Computed properties of Hf3MoCN3 (Pm-3m)

Hf3MoCN3 was derived from Hf3ZrCN3 (Pm-3m; itself a constructed crystal) by replacing Zr by Mo.

Method
The geometry is from r2SCAN (500 eV cutoff) under symmetry constraints. Values from the hybrid HSE06 and PBEsol follow a separate relaxation.

Computing times, on virtual CPUs of a shared Intel Xeon server
Method | k-points | One run
r2SCAN | 9×9×9 | 1.7 min on 2 CPUs
PBEsol | 9×9×9 | 1.7 min on 1 CPU
r2SCAN (second run) | 9×9×9 | 76 s on 2 CPUs
HSE06 | 7×7×7 | 94 s on 8 CPUs
PBEsol+DMFT (w2dynamics) | 14×14×14 | not given
One run is the wall time to compute the 8-atom cell from scratch, at fixed geometry with those k-points, plus any analysis of its bands, orbitals and charges, which differs between methods. DMFT's k-points and times are for primitive cells, which can have fewer atoms, and one run covers its bands and all the iterations of its loop.

A machine-learned potential finds that this structure, once disturbed, distorts and gains at least 8 meV per atom. r2SCAN tends to overstate a metal's moments. The formation energy's elemental references include diamond-cubic C. HSE06 tends to make a metal's bands too wide and its moments too large, so a GGA is often nearer to measurement. Bulk Hf3MoCN3 was computed with parallel spins. At its relaxed geometry under PBEsol, one antiparallel start ends within 15 meV per magnetic atom, so the true order is left open. That test may not hold for r2SCAN, which finds much larger moments.

Properties
Property | Method and value
Formation energy (eV/atom) | r2SCAN gives −1.326, HSE06 gives −1.248, PBEsol gives −1.276
Spin moment per atom (μB) | r2SCAN gives 0.24, HSE06 gives 0.24, PBEsol gives 0.11
Volume per atom (Å³) | r2SCAN gives 11.58, HSE06 gives 11.52, PBEsol gives 11.26
Bulk modulus (GPa) | PBEsol gives 285

It has no band gap in r2SCAN, and the states at the Fermi level are mainly Hf d and Mo d. It has none in HSE06 either. Dynamical mean-field theory (PBEsol+DMFT in w2dynamics; U = 3.7 eV and J = 0.53 eV on Mo d; a static U of 6 eV on N p) describes the paramagnet at 600 K. Such results depend on U and J, and some true Mott insulators stay metals. The paramagnet is a metal whose quasiparticles are damped, so its mass enhancement is rough. It has a mass enhancement of 1.6 and unscreened d moments of up to 0.7 μB.

Stability
At 0 K, r2SCAN finds no imaginary vibration at the zone centre, though the machine-learned potential MACE-MPA-0 finds it unstable, with imaginary vibration in a supercell of 64 atoms (down to 47i cm⁻¹).

Structure
The crystal is cubic (Pm-3m). Its primitive cell in POSCAR format:
Hf3MoCN3
1.0
0 -3.1996 3.1996
0 3.1996 3.1996
-4.525 0 0
C N Mo Hf
1 3 1 3
Direct
0.5 0.5 0.5
0.5 0 0
0 0.5 0
0 0 0.5
0 0 0
0 0.5 0.5
0.5 0 0.5
0.5 0.5 0